Relaxed surfaces of Zr2VAl3 (R-3m)

Miller indices refer to the conventional cell with roughly a = 5.3 Å, c = 13.1 Å. A slab's termination, or an adsorbate's site, needn't be the most stable one. Unless it was free, the lattice is the bulk crystal's, which may come from another functional.

A (10-11) slab (18 Al, 6 V and 12 Zr atoms), relaxed in r2SCAN with the first 12 atoms held:
36
Lattice="5.3317 0 0 0 9.247 0 0 0 26.4408" pbc="T T F"
V 2.666 1.537 11.854
Al 1.333 3.849 11.854
Al 3.999 3.849 11.854
V 0 6.161 11.854
Al 1.333 8.472 11.854
Al 3.999 8.472 11.854
Zr 0 1.568 13.475
Zr 2.666 6.192 13.475
Al 0 4.617 14.031
Al 2.666 9.241 14.031
Zr 2.666 3.043 14.587
Zr 0 7.667 14.587
Al 1.32 2.354 7.538
Al 4.011 2.354 7.538
Al 1.346 6.977 7.538
Al 3.986 6.977 7.538
V 0 0.06 7.637
V 2.666 4.683 7.637
Zr 2.666 0.038 9.036
Zr 0 4.661 9.036
Al 2.666 3.075 9.692
Al 0 7.698 9.692
Zr 0 1.485 10.216
Zr 2.666 6.109 10.216
Al 1.32 0.78 16.221
Al 4.011 0.78 16.221
Al 1.346 5.403 16.221
Al 3.986 5.403 16.221
V 0 3.098 16.252
V 2.666 7.721 16.252
Zr 2.666 3.099 17.715
Zr 0 7.722 17.715
Al 0 1.517 18.554
Al 2.666 6.141 18.554
Zr 0 4.593 18.726
Zr 2.666 9.217 18.726

A (02-21) slab (36 Al, 12 V and 24 Zr atoms, net moment 3.1 μB), relaxed in r2SCAN:
72
Lattice="9.247 0 0 3.0741 10.2106 0 0 0 28.6412" pbc="T T F"
V 9.215 0.016 7.673
Al 6.872 0.716 8.528
Zr 6.13 3.752 8.538
Al 8.533 5.785 8.55
Zr 7.682 8.793 8.51
Al 2.331 0.69 8.609
Al 4.637 8.353 8.607
Al 3.103 3.301 8.687
Al 3.84 5.746 8.683
Zr 9.249 2.753 9.036
Zr 10.804 7.913 9.034
V 6.188 6.497 9.748
V 4.632 1.384 9.777
Zr 9.204 0.014 10.592
Zr 10.744 5.117 10.579
Al 2.312 2.09 10.898
Al 6.94 2.077 10.909
Al 7.723 4.654 10.901
Al 3.856 7.189 10.895
Al 8.481 7.177 10.896
Al 9.249 9.749 10.903
Zr 4.671 4.164 11.216
Zr 6.185 9.272 11.166
V 9.253 2.786 12.032
V 10.786 7.885 12.03
Zr 4.59 1.403 12.907
Zr 6.121 6.508 12.912
Al 1.541 0.93 13.185
Al 2.308 3.483 13.179
Al 6.948 3.481 13.188
Al 3.074 6.033 13.18
Al 3.844 8.584 13.186
Al 8.476 8.58 13.179
Zr 7.737 0.454 13.486
Zr 9.274 5.561 13.485
V 4.624 4.176 14.321
V 6.161 9.281 14.321
Zr 9.22 2.791 15.156
Zr 10.757 7.898 15.156
Al 6.173 2.319 15.461
Al 2.299 4.871 15.453
Al 6.939 4.869 15.462
Al 7.706 7.422 15.456
Al 3.845 9.983 15.462
Al 8.477 9.978 15.455
Zr 3.126 1.844 15.729
Zr 4.657 6.949 15.734
V 7.708 0.467 16.611
V 9.241 5.566 16.609
Zr 4.576 4.188 17.425
Zr 6.136 9.291 17.475
Al 0.766 1.175 17.745
Al 5.391 1.163 17.746
Al 1.524 3.698 17.74
Al 2.307 6.275 17.733
Al 6.935 6.262 17.744
Al 3.073 8.813 17.739
Zr 9.29 8.338 18.049
Zr 7.75 3.235 18.062
V 3.059 1.855 18.894
V 4.615 6.968 18.864
Zr 7.69 0.439 19.607
Zr 9.245 5.599 19.605
Al 4.61 0 20.035
Al 5.407 2.606 19.959
Al 6.144 5.051 19.954
Al 6.916 7.662 20.033
Al 9.961 2.567 20.092
Zr 3.117 4.6 20.103
Al 2.375 7.636 20.113
Zr 4.64 9.77 20.131
V 9.279 8.336 20.968

A (11-23) slab (30 Al, 10 V and 20 Zr atoms, net moment 0.5 μB), relaxed in r2SCAN:
60
Lattice="9.2347 0 0 -3.0782 10.2205 0 0 0 26.3718" pbc="T T F"
Al 4.582 8.477 7.668
Zr 1.598 4.572 8.534
Zr 0.018 9.788 8.515
Al 8.385 2.501 8.649
Al 4.034 2.576 8.58
Al 6.855 7.646 8.585
Al 2.36 7.653 8.578
V 7.566 4.971 8.738
V -3.021 10.193 8.703
Zr 6.163 0.426 8.988
Zr 4.551 5.591 9.005
Al -0.017 6.949 9.693
Al 1.573 1.884 9.772
Zr 6.152 3.273 10.694
Zr 4.596 8.378 10.715
V 3.094 3.764 10.849
Al 3.858 1.207 10.906
Al 8.486 1.172 10.928
Al 2.291 6.304 10.906
Al 6.909 6.295 10.909
V 1.498 8.856 10.853
Zr 0.005 4.168 11.131
Zr -1.512 9.271 11.116
Al 6.152 0.452 12.051
Al 4.605 5.588 12.066
Zr 1.541 1.893 12.936
Zr 0.006 6.998 12.892
V 7.696 2.329 13.186
Al 2.308 4.876 13.184
Al 6.925 4.884 13.176
V 6.156 7.439 13.186
Al 0.771 10.003 13.187
Al 5.387 9.994 13.196
Zr 4.616 2.765 13.436
Zr 3.072 7.881 13.48
Al 0.004 4.206 14.321
Al -1.527 9.29 14.306
Zr 6.151 0.489 15.241
Zr 4.59 5.608 15.256
Al 6.905 3.486 15.443
V 3.062 0.894 15.522
Al 2.298 3.451 15.466
V 1.58 6.023 15.519
Al 0.787 8.575 15.465
Al 5.404 8.584 15.463
Zr 0.004 1.385 15.678
Zr -1.517 6.501 15.657
Al 4.583 2.774 16.599
Al 3.095 7.93 16.678
Zr -0.007 4.232 17.384
Zr -1.472 9.287 17.367
V 4.747 9.907 17.634
Al 7.006 2.157 17.723
V 6.099 4.685 17.669
Zr 4.559 0.085 17.837
Al 2.123 2.082 17.792
Al 0.718 7.225 17.794
Al 5.458 7.232 17.787
Zr 3.06 5.09 17.857
Al -1.504 6.402 18.704

A (11-20) slab (24 Al, 8 V and 16 Zr atoms, net moment 1.2 μB), relaxed in r2SCAN:
48
Lattice="9.247 0 0 3.0741 8.708 0 0 0 25.6633" pbc="T T F"
Al 8.353 4.198 7.632
Al 3.969 4.51 7.632
Al 3.116 2.219 8.797
Al 9.205 6.489 8.797
V 1.537 4.354 8.879
V 4.624 0 8.954
Zr 9.317 1.747 8.968
Zr 6.134 2.807 8.961
Zr 6.188 5.901 8.961
Zr 3.004 6.961 8.968
Al 6.992 0.009 10.01
Al 5.329 8.699 10.01
Al 3.845 4.317 10.246
Al 8.476 4.391 10.246
V 0 0 11.413
Zr 4.667 1.621 11.469
Al 7.703 2.179 11.518
Zr 1.503 2.728 11.493
Zr 10.818 5.98 11.493
Al 4.618 6.529 11.518
Zr 7.654 7.087 11.469
V 6.161 4.354 11.56
Al 2.308 0.023 12.758
Al 10.013 8.685 12.758
Al 8.476 4.331 12.905
Al 3.845 4.377 12.905
V 4.624 0 14.104
Al 3.081 2.175 14.145
Al 9.24 6.533 14.145
Zr 9.281 1.626 14.17
Zr 6.117 2.733 14.194
Zr 6.204 5.975 14.194
Zr 3.04 7.082 14.17
V 1.537 4.354 14.251
Al 6.939 0.037 15.417
Al 5.382 8.671 15.417
Al 3.792 4.345 15.654
Al 8.529 4.363 15.654
Zr 4.651 1.547 16.702
Zr 1.467 2.607 16.696
V 6.161 4.354 16.709
Zr 10.854 6.101 16.696
Zr 7.671 7.161 16.702
V 0 0 16.784
Al 7.668 2.135 16.866
Al 4.653 6.573 16.866
Al 2.431 0.156 18.032
Al 9.89 8.552 18.032

A (01-12) slab (18 Al, 6 V and 12 Zr atoms), relaxed in r2SCAN with the first 12 atoms held:
36
Lattice="5.3317 0 0 0 10.674 0 0 0 25.3528" pbc="T T F"
Zr 0 1.369 11.272
Zr 0 6.706 11.272
Al 1.333 4.011 12.195
Al 3.999 4.011 12.195
Al 1.333 9.348 12.195
Al 3.999 9.348 12.195
Zr 2.666 1.315 13.118
Zr 2.666 6.652 13.118
V 0 0.011 14.081
Al 0 2.679 14.081
V 0 5.348 14.081
Al 0 8.016 14.081
Zr 2.666 3.97 7.739
Zr 2.666 9.307 7.739
Al 1.306 1.32 8.384
Al 4.025 1.32 8.384
Al 1.306 6.657 8.384
Al 4.025 6.657 8.384
Zr 0 3.961 9.339
Zr 0 9.298 9.339
Al 2.666 0.048 10.314
V 2.666 2.723 10.258
Al 2.666 5.385 10.314
V 2.666 8.06 10.258
Zr 2.666 4.017 15.073
Zr 2.666 9.354 15.073
Al 1.347 1.333 15.927
Al 3.985 1.333 15.927
Al 1.347 6.67 15.927
Al 3.985 6.67 15.927
Zr 0 4.124 16.85
Zr 0 9.461 16.85
V 2.666 2.732 17.758
Al 2.666 5.302 17.833
V 2.666 8.069 17.758
Al 2.666 10.639 17.833

A (21-31) slab (36 Al, 12 V and 24 Zr atoms, net moment 0.6 μB), relaxed in r2SCAN:
72
Lattice="10.674 0 0 2.6845 11.6256 0 0 0 25.3792" pbc="T T F"
Al 6.789 9.316 7.67
Zr 4.006 2.82 8.025
Zr 9.312 2.797 7.998
Al 7.993 0.029 8.34
Al 5.355 11.59 8.326
Al 3.973 5.969 8.375
Al 9.324 6.02 8.357
V 5.346 0.001 8.458
V 10.652 0.062 8.465
Zr 4.102 8.877 9.106
Zr 9.353 8.92 9.075
Al 1.367 2.135 9.157
Al 6.69 2.134 9.192
Zr 6.667 7.022 9.51
Zr 12.013 6.969 9.536
V 8.032 4.295 10.043
Al 11.998 10.028 9.979
V 2.692 4.286 10.054
Al 5.348 4.333 10.132
Al 10.676 4.323 10.11
Al 6.661 10.124 10.153
Zr 4.048 1.571 10.699
Zr 9.382 1.578 10.693
Al 4.02 6.428 10.985
Al 9.332 6.424 10.967
Zr 3.998 11.273 11.167
Zr 9.34 11.283 11.171
Al 1.35 2.748 11.796
Al 6.681 2.757 11.814
V 10.69 8.549 11.787
Al 2.677 8.57 11.826
V 5.34 8.567 11.846
Al 8.014 8.571 11.848
Zr 1.365 5.828 12.436
Zr 6.704 5.824 12.452
Al 12.013 10.71 12.628
Al 6.693 10.704 12.751
Zr 3.983 3.96 12.943
Zr 9.318 3.964 12.927
Al 8.008 1.217 13.531
V 10.681 1.221 13.533
Al 2.67 1.218 13.553
V 5.332 1.239 13.592
Al 3.998 7.04 13.583
Al 9.34 7.031 13.565
Zr 4.034 10.141 14.212
Zr 9.366 10.13 14.208
Al 1.328 3.36 14.394
Al 6.69 3.364 14.412
Zr 6.64 8.21 14.686
Zr 11.974 8.217 14.68
Al 10.674 5.455 15.247
Al 12.046 11.29 15.226
V 2.656 5.502 15.325
Al 5.346 5.465 15.269
V 7.99 5.493 15.337
Al 6.708 11.385 15.4
Zr 4.008 2.819 15.843
Zr 9.355 2.766 15.869
Al 3.981 7.653 16.222
Al 9.332 7.654 16.187
Zr 1.246 0.911 16.273
Zr 6.669 0.868 16.305
V 5.37 9.726 16.915
V 10.676 9.787 16.921
Al 1.374 3.819 17.004
Al 6.698 3.768 17.023
Al 8.029 9.759 17.04
Al 2.677 9.823 17.053
Zr 6.709 6.991 17.381
Zr 12.016 6.968 17.354
Al 9.232 0.472 17.709

A (01-12) slab (36 Al, 12 V and 24 Zr atoms), relaxed in r2SCAN:
72
Lattice="10.674 0 0 0 10.6633 0 0 0 26.3158" pbc="T T F"
Al 0.039 2.663 7.52
Al 5.376 2.663 7.52
V 2.608 2.658 7.639
V 7.945 2.658 7.639
Zr 1.306 0.065 8.585
Zr 6.643 0.065 8.585
Zr 1.306 5.264 8.586
Zr 6.643 5.264 8.586
Al 4.041 1.317 9.405
Al 9.378 1.317 9.405
Al 4.039 4.013 9.401
Al 9.376 4.013 9.401
Al 3.994 6.722 9.383
Al 9.331 6.722 9.383
Al 3.999 9.274 9.389
Al 9.336 9.274 9.389
Zr 1.341 2.664 10.285
Zr 6.678 2.664 10.285
Zr 1.28 7.998 10.333
Zr 6.617 7.998 10.333
V 0.046 5.346 11.236
V 5.383 5.346 11.236
V 0.04 10.651 11.248
V 5.377 10.651 11.248
Al 2.704 5.353 11.27
Al 8.041 5.353 11.27
Al 2.7 10.641 11.273
Al 8.037 10.641 11.273
Zr 4.03 2.66 12.257
Zr 9.367 2.66 12.257
Zr 4.03 8.002 12.252
Zr 9.367 8.002 12.252
Al 1.348 1.333 13.158
Al 6.685 1.333 13.158
Al 1.349 4.005 13.155
Al 6.686 4.005 13.155
Al 1.348 6.665 13.158
Al 6.685 6.665 13.158
Al 1.346 9.324 13.161
Al 6.683 9.324 13.161
Zr 4.003 0.006 14.059
Zr 9.339 0.006 14.059
Zr 4.002 5.327 14.064
Zr 9.339 5.327 14.064
Al 5.332 2.688 15.043
Al 10.669 2.688 15.043
Al 5.328 7.976 15.046
Al 10.665 7.976 15.046
V 2.655 2.678 15.068
V 7.992 2.678 15.068
V 2.649 7.983 15.08
V 7.986 7.983 15.08
Zr 1.354 0.001 16.031
Zr 6.691 0.001 16.031
Zr 1.415 5.331 15.983
Zr 6.752 5.331 15.983
Al 3.991 1.349 16.911
Al 9.328 1.349 16.911
Al 4.033 4.056 16.927
Al 9.37 4.056 16.927
Al 4.038 6.607 16.932
Al 9.375 6.607 16.932
Al 3.993 9.317 16.915
Al 9.33 9.317 16.915
Zr 1.389 2.601 17.731
Zr 6.726 2.601 17.731
Zr 1.389 8.065 17.73
Zr 6.726 8.065 17.73
V 0.088 0.007 18.677
V 5.425 0.007 18.677
Al 2.657 0.003 18.796
Al 7.993 0.003 18.796
